Relaxed structures: P4/nmm AcOBr(001) on I-42d CuAlTe2(001)

2 cells of AcOBr(001) on 1 of CuAlTe2(001), with [1-10] along [100]; the film is strained by −0.9% and −0.9% in the plane and +1.5% along its normal. The learned potential PET-MAD placed the film on the substrate, for up to three pairs of terminations. DFT then relaxed up to 6 Å on each side of the interface, with the rest of the substrate held and the rest of the film rigid, and the same atoms of each slab alone.

The interface (12 Ac, 7 Al, 12 Br, 7 Cu, 12 O and 14 Te atoms), relaxed in r2SCAN+rVV10:
64
Lattice="6.0173 0 0 0 6.0173 0 0 0 60.48" pbc="T T F"
Te 4.414 4.869 7.879
Cu 3.63 3.642 9.877
Al 5.474 5.573 9.972
Te 4.419 1.603 11.24
Te 1.518 4.511 11.198
Al 0.026 3.001 12.745
Cu 2.993 6.016 12.697
Te 1.504 1.451 14.227
Te 4.513 4.566 14.227
Cu 0 0 15.722
Al 3.009 3.009 15.722
Te 4.566 1.504 17.217
Te 1.451 4.513 17.217
Al 3.009 0 18.712
Cu 0 3.009 18.712
Te 1.504 1.558 20.207
Te 4.513 4.459 20.207
Al 0 0 21.702
Cu 3.009 3.009 21.702
Te 4.459 1.504 23.197
Te 1.558 4.513 23.197
Cu 3.009 0.025 24.723
Al 0.026 2.961 24.667
Te 4.594 4.559 26.146
Te 1.48 1.451 26.254
Al 2.578 3.497 27.466
Cu 0.526 5.328 27.564
Te 2.087 4.888 29.424
Br 1.88 1.559 31.936
Br 4.894 4.549 31.935
Ac 4.893 1.542 33.514
Ac 1.883 4.55 33.501
O 0.38 0.038 34.764
O 3.389 0.038 34.764
O 0.381 3.046 34.766
O 3.389 3.046 34.765
Ac 1.885 1.541 36.031
Ac 4.893 4.551 36.03
Br 4.894 1.542 37.533
Br 1.886 4.55 37.533
Br 1.887 1.538 39.583
Br 4.896 4.546 39.583
Ac 4.893 1.538 41.096
Ac 1.885 4.547 41.096
O 0.381 0.034 42.363
O 3.387 0.036 42.36
O 0.379 3.045 42.36
O 3.39 3.042 42.363
Ac 1.884 1.541 43.626
Ac 4.893 4.549 43.626
Br 4.894 1.542 45.14
Br 1.886 4.55 45.14
Br 1.887 1.538 47.19
Br 4.896 4.546 47.19
Ac 4.896 1.54 48.666
Ac 1.888 4.549 48.666
O 0.388 0.037 49.93
O 3.398 0.039 49.926
O 0.389 3.047 49.926
O 3.397 3.045 49.93
Ac 1.889 1.546 51.172
Ac 4.898 4.554 51.172
Br 4.895 1.545 52.75
Br 1.886 4.554 52.75

The strained slab of P4/nmm AcOBr(001) alone (12 Ac, 12 Br and 12 O atoms), relaxed in r2SCAN+rVV10:
36
Lattice="6.0173 0 0 0 6.0173 0 0 0 34.56" pbc="T T F"
Br 1.922 1.516 6.848
Br 4.93 4.524 6.848
Ac 4.93 1.516 8.428
Ac 1.922 4.524 8.428
O 0.418 0.01 9.694
O 3.426 0.01 9.694
O 0.417 3.019 9.693
O 3.426 3.019 9.694
Ac 1.921 1.514 10.95
Ac 4.929 4.522 10.95
Br 4.929 1.512 12.453
Br 1.92 4.521 12.453
Br 1.922 1.508 14.502
Br 4.931 4.517 14.502
Ac 4.928 1.509 16.016
Ac 1.919 4.517 16.016
O 0.416 0.004 17.283
O 3.422 0.007 17.28
O 0.414 3.015 17.28
O 3.425 3.013 17.283
Ac 1.919 1.511 18.546
Ac 4.928 4.52 18.546
Br 4.929 1.512 20.06
Br 1.92 4.521 20.06
Br 1.922 1.508 22.109
Br 4.931 4.517 22.109
Ac 4.931 1.51 23.586
Ac 1.923 4.519 23.586
O 0.423 0.007 24.85
O 3.433 0.009 24.846
O 0.424 3.018 24.846
O 3.431 3.016 24.85
Ac 1.924 1.516 26.092
Ac 4.933 4.525 26.092
Br 4.93 1.515 27.669
Br 1.921 4.524 27.669
